Relaxed structures from a DFT study of P on Ge's site next to interstitial F in Ge (Fd-3m); at the measured lattice

They can include metastable forms, forms that only their symmetry keeps from distorting, and reference structures, such as a clean host or a free molecule. Many lattices were held, and may come from another functional. Learned potentials proposed many of the starting structures, and made any amorphous part.

A supercell with the defect (1 F, 63 Ge and 1 P atoms), relaxed in r2SCAN:
65
Lattice="-11.3141 0.0001 0 -0.0001 11.3155 0 0 0 -11.3156" pbc="T T T"
Ge -10.591 0.724 -10.607
Ge -4.949 0.704 -10.61
Ge -2.137 3.545 -10.615
Ge -7.764 3.551 -10.585
Ge -10.61 6.367 -10.61
P -4.909 6.406 -10.649
Ge -7.77 9.178 -10.615
Ge -2.104 9.211 -10.529
Ge -6.369 2.107 -9.188
Ge -0.713 2.129 -9.19
Ge -9.207 4.945 -9.188
Ge -3.581 4.986 -9.229
Ge -6.329 7.734 -9.229
Ge -0.691 7.777 -9.168
Ge -9.185 10.602 -9.19
Ge -3.538 10.624 -9.168
Ge -7.789 0.697 -7.77
Ge -2.119 0.717 -7.769
Ge -10.618 3.526 -7.77
Ge -4.973 3.55 -7.793
Ge -7.764 6.342 -7.793
Ge -2.137 6.371 -7.789
Ge -10.598 9.196 -7.769
Ge -4.944 9.178 -7.789
Ge -9.206 2.109 -6.351
Ge -3.536 2.144 -6.388
Ge -0.713 4.947 -6.373
Ge -9.17 7.779 -6.388
Ge -3.532 7.783 -6.365
Ge -6.368 10.603 -6.373
Ge -0.714 10.601 -6.363
Ge -6.37 4.945 -6.349
Ge -4.951 0.724 -4.967
Ge -2.119 3.525 -4.961
Ge -10.591 6.364 -4.967
Ge -7.789 9.197 -4.961
Ge -2.126 9.19 -4.951
Ge -10.621 0.693 -4.937
Ge -7.789 3.526 -4.94
Ge -4.949 6.366 -4.947
Ge -3.538 4.924 -3.552
Ge -6.391 7.777 -3.552
Ge -6.368 2.129 -3.529
Ge -0.714 2.121 -3.529
Ge -9.185 4.947 -3.529
Ge -0.701 7.765 -3.543
Ge -9.194 10.602 -3.529
Ge -3.551 10.614 -3.543
Ge -7.789 0.717 -2.124
Ge -2.125 0.707 -2.119
Ge -10.597 3.525 -2.124
Ge -4.943 3.545 -2.106
Ge -2.104 6.284 -2.139
Ge -7.769 6.372 -2.106
Ge -10.608 9.19 -2.119
Ge -5.031 9.211 -2.139
F -2.228 9.088 -2.016
Ge -3.411 7.904 -0.832
Ge -9.169 2.145 -0.706
Ge -3.531 2.121 -0.712
Ge -0.691 4.925 -0.704
Ge -6.328 4.986 -0.662
Ge -9.193 7.784 -0.712
Ge -6.39 10.625 -0.704
Ge -0.701 10.615 -0.692

A supercell with the defect (1 F, 63 Ge and 1 P atoms), relaxed in HSE06:
65
Lattice="-11.3141 0.0001 0 -0.0001 11.3155 0 0 0 -11.3156" pbc="T T T"
Ge -10.595 0.719 -10.608
Ge -4.948 0.703 -10.611
Ge -7.768 3.547 -10.588
Ge -2.138 3.544 -10.613
Ge -10.611 6.367 -10.611
P -4.912 6.403 -10.646
Ge -7.771 9.177 -10.613
Ge -2.107 9.209 -10.53
Ge -6.367 2.11 -9.192
Ge -0.712 2.129 -9.191
Ge -9.204 4.948 -9.192
Ge -3.583 4.985 -9.229
Ge -6.329 7.732 -9.229
Ge -0.693 7.776 -9.17
Ge -9.186 10.603 -9.19
Ge -3.539 10.622 -9.17
Ge -7.785 0.698 -7.773
Ge -2.12 0.715 -7.771
Ge -10.616 3.53 -7.773
Ge -4.971 3.547 -7.79
Ge -7.768 6.344 -7.79
Ge -2.138 6.369 -7.788
Ge -10.6 9.195 -7.771
Ge -4.946 9.177 -7.788
Ge -9.199 2.116 -6.359
Ge -3.535 2.14 -6.384
Ge -6.367 4.948 -6.353
Ge -0.712 4.947 -6.372
Ge -9.175 7.78 -6.384
Ge -3.531 7.785 -6.365
Ge -6.367 10.604 -6.372
Ge -0.71 10.605 -6.365
Ge -4.949 0.718 -4.961
Ge -2.12 3.527 -4.959
Ge -10.596 6.366 -4.961
Ge -7.788 9.195 -4.959
Ge -2.123 9.192 -4.952
Ge -10.615 0.7 -4.944
Ge -7.785 3.53 -4.942
Ge -4.948 6.367 -4.947
Ge -6.389 7.776 -3.55
Ge -6.367 2.128 -3.531
Ge -0.71 2.122 -3.533
Ge -9.186 4.947 -3.531
Ge -3.539 4.926 -3.55
Ge -0.705 7.769 -3.538
Ge -9.192 10.605 -3.533
Ge -3.546 10.611 -3.538
Ge -7.788 0.715 -2.124
Ge -2.123 0.708 -2.12
Ge -10.6 3.527 -2.124
Ge -4.945 3.544 -2.106
Ge -2.107 6.287 -2.136
Ge -7.771 6.37 -2.106
Ge -10.606 9.193 -2.12
Ge -5.029 9.208 -2.136
F -2.227 9.088 -2.008
Ge -3.413 7.902 -0.829
Ge -9.174 2.141 -0.708
Ge -3.53 2.122 -0.713
Ge -0.693 4.926 -0.704
Ge -6.329 4.986 -0.66
Ge -9.193 7.785 -0.713
Ge -6.389 10.622 -0.704
Ge -0.704 10.612 -0.696

A supercell with the defect (1 F, 63 Ge and 1 P atoms), relaxed in PBEsol:
65
Lattice="-11.3141 0.0001 0 -0.0001 11.3155 0 0 0 -11.3156" pbc="T T T"
P -4.907 6.408 -10.651
Ge -10.6 0.714 -10.609
Ge -4.947 0.705 -10.612
Ge -7.768 3.546 -10.588
Ge -2.136 3.544 -10.613
Ge -10.61 6.368 -10.612
Ge -7.771 9.179 -10.613
Ge -2.111 9.204 -10.532
Ge -6.366 2.11 -9.192
Ge -0.711 2.128 -9.19
Ge -9.205 4.949 -9.192
Ge -3.582 4.985 -9.228
Ge -6.33 7.733 -9.228
Ge -0.693 7.776 -9.17
Ge -9.186 10.604 -9.19
Ge -3.539 10.623 -9.17
Ge -7.785 0.698 -7.773
Ge -2.12 0.715 -7.771
Ge -10.616 3.53 -7.773
Ge -4.971 3.546 -7.789
Ge -7.769 6.344 -7.789
Ge -2.137 6.369 -7.788
Ge -10.599 9.195 -7.771
Ge -4.946 9.179 -7.788
Ge -9.198 2.117 -6.36
Ge -3.536 2.138 -6.382
Ge -6.366 4.949 -6.352
Ge -0.711 4.947 -6.371
Ge -9.176 7.779 -6.382
Ge -3.529 7.786 -6.367
Ge -6.368 10.604 -6.371
Ge -0.709 10.607 -6.367
Ge -4.949 0.714 -4.957
Ge -2.12 3.527 -4.959
Ge -10.6 6.366 -4.957
Ge -7.788 9.196 -4.959
Ge -2.122 9.193 -4.955
Ge -10.614 0.701 -4.944
Ge -7.785 3.53 -4.942
Ge -4.947 6.368 -4.948
Ge -3.539 4.926 -3.551
Ge -6.389 7.776 -3.551
Ge -6.368 2.128 -3.531
Ge -0.709 2.124 -3.534
Ge -9.186 4.947 -3.531
Ge -0.71 7.775 -3.534
Ge -9.19 10.607 -3.534
Ge -3.541 10.606 -3.533
Ge -7.788 0.715 -2.123
Ge -2.122 0.711 -2.122
Ge -10.599 3.527 -2.123
Ge -4.946 3.544 -2.107
Ge -2.111 6.288 -2.133
Ge -7.771 6.369 -2.107
Ge -10.603 9.194 -2.122
Ge -5.028 9.205 -2.133
F -2.22 9.095 -2.024
Ge -3.429 7.886 -0.815
Ge -9.175 2.139 -0.706
Ge -3.529 2.124 -0.714
Ge -0.692 4.927 -0.704
Ge -6.329 4.986 -0.661
Ge -9.191 7.786 -0.714
Ge -6.388 10.623 -0.704
Ge -0.71 10.606 -0.702

A supercell with the defect (1 F, 63 Ge and 1 P atoms), relaxed in RPBE:
65
Lattice="-11.3141 0.0001 0 -0.0001 11.3155 0 0 0 -11.3156" pbc="T T T"
Ge -10.596 0.718 -10.608
Ge -4.945 0.705 -10.613
Ge -7.767 3.547 -10.586
Ge -2.135 3.545 -10.614
Ge -10.609 6.37 -10.613
P -4.917 6.399 -10.642
Ge -7.77 9.18 -10.614
Ge -2.114 9.201 -10.535
Ge -6.366 2.108 -9.192
Ge -0.711 2.129 -9.191
Ge -9.206 4.949 -9.192
Ge -3.58 4.983 -9.227
Ge -6.332 7.736 -9.226
Ge -0.692 7.776 -9.171
Ge -9.185 10.604 -9.191
Ge -3.539 10.623 -9.171
Ge -7.785 0.699 -7.773
Ge -2.119 0.716 -7.772
Ge -10.616 3.53 -7.773
Ge -4.972 3.547 -7.79
Ge -7.768 6.343 -7.79
Ge -2.135 6.37 -7.789
Ge -10.599 9.197 -7.772
Ge -4.945 9.18 -7.789
Ge -9.199 2.116 -6.359
Ge -3.535 2.141 -6.384
Ge -6.366 4.949 -6.351
Ge -0.711 4.948 -6.373
Ge -9.174 7.78 -6.384
Ge -3.529 7.786 -6.368
Ge -6.367 10.604 -6.372
Ge -0.709 10.606 -6.367
Ge -4.95 0.718 -4.962
Ge -2.118 3.528 -4.96
Ge -10.596 6.365 -4.962
Ge -7.786 9.197 -4.96
Ge -2.122 9.194 -4.956
Ge -10.614 0.7 -4.944
Ge -7.785 3.53 -4.942
Ge -4.945 6.369 -4.949
Ge -3.538 4.928 -3.551
Ge -6.387 7.777 -3.552
Ge -6.367 2.129 -3.531
Ge -0.709 2.124 -3.534
Ge -9.185 4.948 -3.531
Ge -0.706 7.769 -3.537
Ge -9.19 10.606 -3.534
Ge -3.546 10.61 -3.537
Ge -7.786 0.716 -2.125
Ge -2.121 0.712 -2.122
Ge -10.598 3.528 -2.125
Ge -4.945 3.545 -2.108
Ge -2.114 6.29 -2.13
Ge -7.77 6.37 -2.108
Ge -10.602 9.194 -2.122
Ge -5.025 9.201 -2.13
F -2.215 9.1 -2.027
Ge -3.459 7.856 -0.784
Ge -9.173 2.141 -0.707
Ge -3.529 2.124 -0.714
Ge -0.692 4.928 -0.704
Ge -6.331 4.984 -0.663
Ge -9.19 7.787 -0.714
Ge -6.387 10.624 -0.704
Ge -0.706 10.61 -0.696
